Relaxed structures from a DFT study of one Mo atom on free-standing monolayer 1T-HfS2 with two S vacancies, one in each face and as close as they can be

They can include metastable forms and reference structures, such as a clean host or a free molecule. Learned potentials proposed many of the starting structures, and made any amorphous part.

A slab (Hf16MoS30), relaxed in r2SCAN+rVV10:
47
Lattice="14.5334 0 0 -7.2667 12.5863 0 0 0 17" pbc="T T F"
S 11.728 2.607 6.932
S 9.957 5.751 6.949
S 8.12 8.856 6.932
S 0.906 2.623 6.953
S 4.512 2.607 7.049
S -0.913 5.771 6.953
S 2.759 5.802 7.031
S -2.728 8.913 6.953
S 0.95 8.941 7.047
S -4.544 12.063 6.953
S -0.865 12.078 7.03
S 8.154 2.586 7.056
S 6.314 5.771 7.056
S 4.541 9.04 7.135
S 2.831 12.003 7.135
Hf -0.943 1.685 8.346
Hf -6.282 10.931 8.345
Hf 2.716 1.57 8.396
Hf 0.895 4.732 8.397
Hf 8.151 4.708 8.437
Hf 11.767 4.724 8.378
Hf 9.972 7.832 8.378
Hf -0.915 7.865 8.384
Hf -2.723 10.999 8.396
Hf 6.368 1.573 8.508
Hf 10.033 1.561 8.502
Hf 4.544 4.732 8.508
Hf 2.735 7.85 8.494
Hf 6.366 7.911 8.502
Hf 0.897 11.034 8.494
Hf 4.478 10.978 8.787
S -0.91 3.664 9.829
S -2.737 6.813 9.822
S -4.551 9.97 9.829
S 4.45 0.491 9.867
S 8.152 0.517 9.947
S 2.648 3.612 9.867
S 6.358 3.673 9.927
S 10.001 3.714 9.874
S 0.874 6.804 9.865
S 4.522 6.805 9.948
S 8.215 6.807 9.874
S -0.939 9.945 9.864
S 11.821 0.662 9.972
S 6.482 9.909 9.972
S 2.677 9.939 10.068
Mo 6.766 12.299 10.065

A slab (Hf16MoS30), relaxed in r2SCAN+rVV10:
47
Lattice="14.5334 0 0 -7.2667 12.5863 0 0 0 17" pbc="T T F"
S 0.909 2.715 6.682
S 11.777 2.641 6.958
S 4.598 2.681 6.98
S -0.908 5.787 7.02
S -4.633 11.971 7.046
S 8.189 2.623 7.087
S 2.753 5.794 7.054
S 9.962 5.786 7.094
S -2.762 8.904 7.088
S 0.924 8.918 7.101
S -0.913 12.069 7.055
S 6.355 5.808 7.155
S 4.575 8.983 7.224
S 8.125 9.004 7.201
S 2.807 11.996 7.153
Hf 2.603 1.601 8.232
Hf -0.738 1.654 8.273
Hf 0.906 4.613 8.445
Hf -2.692 4.672 8.433
Hf 6.313 1.598 8.503
Hf 10.046 1.587 8.481
Hf 4.503 4.661 8.506
Hf 8.173 4.694 8.545
Hf -0.924 7.829 8.47
Hf 2.677 7.777 8.525
Hf 10.013 7.817 8.549
Hf -2.729 11.04 8.504
Hf 0.841 11.037 8.519
Hf 6.339 7.831 8.659
Hf -6.283 10.975 8.653
Hf 4.368 10.914 8.791
S 4.418 0.567 9.841
S 12.039 0.574 9.813
S 8.187 0.543 9.924
S -0.914 3.616 9.885
S 2.708 3.56 9.91
S 10.034 3.649 9.939
S 0.881 6.729 9.93
S -2.708 6.796 9.95
S -0.934 9.961 9.932
S 6.345 3.656 9.971
S 4.495 6.785 10.009
S 8.201 6.801 10.021
S -4.519 10.015 10.016
S 6.384 10.056 10.034
S 2.614 9.922 10.075
Mo 0.893 2.081 10.318

A slab (Hf16MoS30), relaxed in r2SCAN+rVV10:
47
Lattice="14.5334 0 0 -7.2667 12.5863 0 0 0 17" pbc="T T F"
S 8.122 8.833 6.898
S -4.567 12.078 6.937
S 0.904 2.623 6.968
S 4.545 2.62 7.029
S 11.765 2.611 6.961
S -0.914 5.783 6.98
S 2.758 5.803 7.015
S 6.327 5.751 7.048
S 9.966 5.756 6.952
S -2.735 8.918 6.977
S -0.868 12.086 7.013
S 8.18 2.589 7.053
S 0.946 8.946 7.052
S 4.542 9.032 7.124
S 2.834 12.001 7.14
Hf 8.223 10.907 8.27
Hf 2.758 1.604 8.354
Hf -0.915 1.728 8.396
Hf 11.771 4.736 8.404
Hf 0.912 4.763 8.416
Hf 9.971 7.815 8.392
Hf -0.92 7.879 8.398
Hf -2.716 11.02 8.388
Hf 6.383 1.565 8.516
Hf 10.029 1.561 8.472
Hf 4.548 4.741 8.514
Hf 8.158 4.701 8.461
Hf 2.727 7.852 8.495
Hf 6.356 7.88 8.465
Hf 0.901 11.029 8.499
Hf 4.48 10.95 8.792
S -4.633 10.04 9.814
S 4.45 0.506 9.859
S 8.177 0.527 9.95
S 2.662 3.611 9.861
S -0.898 3.68 9.871
S 6.36 3.669 9.941
S 10.005 3.691 9.887
S -2.747 6.832 9.851
S 0.877 6.814 9.88
S 4.53 6.807 9.945
S 8.204 6.812 9.875
S -0.959 9.966 9.868
S 11.868 0.625 9.968
S 6.459 9.869 9.965
S 2.678 9.937 10.087
Mo 6.765 12.256 10.102

A slab (Hf16MoS30), relaxed in r2SCAN+rVV10:
47
Lattice="14.5334 0 0 -7.2667 12.5863 0 0 0 17" pbc="T T F"
S 1.113 2.885 6.609
S 11.594 2.716 6.723
S -0.947 5.926 6.855
S 4.575 2.618 7.018
S 9.885 5.816 7.049
S 2.852 5.902 6.956
S 0.93 8.989 7.037
S 8.176 2.565 7.109
S 6.386 5.755 7.125
S 4.685 8.987 7.209
S -2.866 9.053 7.185
S -1.036 12.029 7.195
S 2.891 11.971 7.175
S 8.109 8.885 7.354
Hf -0.823 1.934 7.806
S -5.179 12.018 7.799
Hf 0.924 4.889 8.207
Hf -2.705 4.762 8.273
Hf 2.655 1.764 8.35
Hf -0.93 7.963 8.422
Hf 10.098 1.575 8.461
Hf 4.551 4.712 8.473
Hf 2.737 7.913 8.478
Hf 0.91 11.079 8.506
Hf 6.342 1.549 8.575
Hf 8.191 4.628 8.571
Hf 10.029 7.719 8.634
Hf 6.327 7.685 8.721
Hf 4.612 10.934 8.778
Hf -2.851 11.037 8.787
Mo 0.166 0.257 9.276
Hf 8.143 10.393 9.269
S -0.821 3.665 9.578
S 12.233 0.657 9.709
S 2.57 3.721 9.827
S 0.885 6.831 9.809
S 10.143 3.659 9.872
S -2.607 6.709 9.903
S 8.261 0.56 9.951
S 4.431 0.674 9.971
S 6.328 3.675 9.971
S 4.403 6.708 10.016
S -0.872 9.976 9.982
S 2.702 9.973 10.018
S 8.221 6.678 10.094
S 6.111 9.641 10.391
S -4.307 9.712 10.36

A slab (Hf16MoS30), relaxed in r2SCAN+rVV10:
47
Lattice="14.5334 0 0 -7.2667 12.5863 0 0 0 17" pbc="T T F"
S 11.573 2.88 6.639
S 1.156 2.953 6.609
S -0.955 5.915 6.907
S 4.564 2.62 6.982
S 8.139 2.617 7.019
S 2.863 5.884 6.986
S 0.938 8.917 7.03
S 2.835 11.918 7.03
S -0.993 12.033 7.05
S 9.872 5.883 7.098
S -2.876 8.934 7.129
S 6.381 5.762 7.195
S 4.696 8.871 7.176
S -4.967 11.935 7.293
S 8.086 8.928 7.424
Hf -0.877 2.198 7.728
Mo 7.098 12.334 7.721
Hf 10.117 1.556 8.213
Hf 2.656 1.659 8.22
Hf 0.939 4.907 8.281
Hf -2.763 4.874 8.365
Hf -0.925 7.966 8.432
Hf 0.924 11.043 8.427
Hf 6.358 1.514 8.495
Hf 4.529 4.68 8.525
Hf 2.715 7.88 8.529
Hf -2.831 11.018 8.54
Hf 8.197 4.63 8.582
Hf 9.972 7.832 8.727
Hf 4.609 10.828 8.65
Hf 6.342 7.704 8.797
S 12.446 0.574 9.202
Hf 8.091 10.66 9.194
S -0.843 3.706 9.646
S 4.375 0.622 9.826
S 8.303 0.564 9.806
S 10.134 3.539 9.816
S 2.582 3.604 9.792
S 0.88 6.837 9.877
S -0.909 10.028 9.893
S 6.337 3.604 9.966
S 4.414 6.691 10.047
S -2.619 6.777 9.952
S 2.69 9.974 9.984
S 8.214 6.668 10.147
S -4.327 9.878 10.277
S 6.154 9.71 10.391

A slab (Hf16MoS30, net moment 2 μB), relaxed in r2SCAN+rVV10:
47
Lattice="14.5334 0 0 -7.2667 12.5863 0 0 0 17" pbc="T T F"
S 8.273 8.582 6.639
S -4.14 12.109 6.608
S -2.629 8.799 6.906
S 4.543 2.64 6.982
S 2.649 5.706 7.049
S 6.328 5.738 7.018
S 0.917 8.937 7.029
S 4.464 9.08 7.028
S -0.746 12.122 6.984
S -0.975 5.625 7.129
S 10.023 5.606 7.097
S 8.173 2.643 7.193
S 2.757 12.216 7.174
S 0.578 2.316 7.293
S 11.769 2.535 7.425
Hf -5.809 10.726 7.731
Mo 6.956 12.566 7.722
Hf 2.756 1.467 8.221
Hf 6.398 7.983 8.211
Hf -2.555 10.943 8.279
Hf -4.435 7.755 8.364
Hf -0.838 7.8 8.431
Hf 2.751 7.862 8.425
Hf 6.309 1.581 8.523
Hf 0.852 4.622 8.541
Hf 4.482 4.747 8.494
Hf 0.909 10.996 8.527
Hf 8.1 4.782 8.581
Hf 11.76 4.717 8.726
Hf 4.408 11.163 8.65
Hf 9.835 1.638 8.796
Hf 13.269 1.674 9.198
S 6.712 10.489 9.202
S -4.484 10.001 9.646
S 4.405 0.43 9.791
S 2.719 3.476 9.825
S 4.632 6.906 9.804
S 8.124 7.004 9.815
S 0.956 6.783 9.892
S -0.913 9.928 9.875
S 7.993 0.475 10.045
S 6.282 3.684 9.964
S -2.715 6.928 9.951
S 2.708 9.927 9.982
S 9.873 3.777 10.146
S -0.884 3.9 10.278
S 11.476 0.471 10.392
